Crystal record: Fr2K2OBrCl (I4mm)

This crystal was built from Fr2K2OI2 (I4/mmm; itself a constructed crystal) by replacing I by Br, then replacing 50% of the Br by Cl in an ordered pattern.

We optimised the atoms and lattice with plane-wave HSE06 in our DFT code, keeping the symmetry. For comparison we relaxed it with r2SCAN (our DFT code) and the machine-learned potential PET-MAD-S 1.6.

Computing times, on virtual CPUs of a shared AMD EPYC server
Method | k-points | One run
HSE06 (our DFT code) | 5×5×5 | 2.3 min on 4 CPUs
r2SCAN (our DFT code) | 5×5×5 | 68 s on 1 CPU
TASK (VASP) | 5×5×5 | not given
rSCAN (VASP) | 5×5×5 | not given
DD-r2SCANH (VASP) | 3×3×3 | not given
PET-MAD-S 1.6 | n/a | under 1 s on 1 CPU
One run is the wall time to compute the 7-atom cell from scratch, at fixed geometry with those k-points, plus any analysis of its bands, orbitals and charges, which differs between methods. One run of DD-r2SCANH (VASP) leaves out the run for its permittivity.

The formation energy's elemental references include the Br2 molecule.

The crystal is tetragonal (I4mm). Its primitive cell in JSON:
{"lattice_angstrom": [[0.0, -5.2987, 0.0], [-5.2987, 0.0, 0.0], [2.6494, -2.6494, -9.1321]], "species": ["O", "K", "K", "Cl", "Br", "Fr", "Fr"], "fractional": [[0.9997, 0.0003, 0.0007], [0.4976, 0.0024, 0.0047], [0.9976, 0.5024, 0.0047], [0.3774, 0.6226, 0.2452], [0.6274, 0.3726, 0.7451], [0.1539, 0.8461, 0.6923], [0.8464, 0.1536, 0.3072]]}

Method | Band gap (eV) | Formation energy (eV/atom) | Volume per atom (Å³) | Bulk modulus (GPa)
HSE06 | 2.21 | −1.548 | 36.63 | n/a
r2SCAN | 1.40 | −1.724 | 35.70 | n/a
PET-MAD-S 1.6 | n/a | n/a | 35.92 | 14

In HSE06 the gap is direct. The hybrid DD-r2SCANH in the program VASP disagrees on the band gap, giving 3.86 eV. TASK in the program VASP disagrees on the band gap, giving 3.48 eV.

At 0 K, HSE06 finds no imaginary vibration at the zone centre, though LDA in the program VASP finds almost no stiffness against one strain.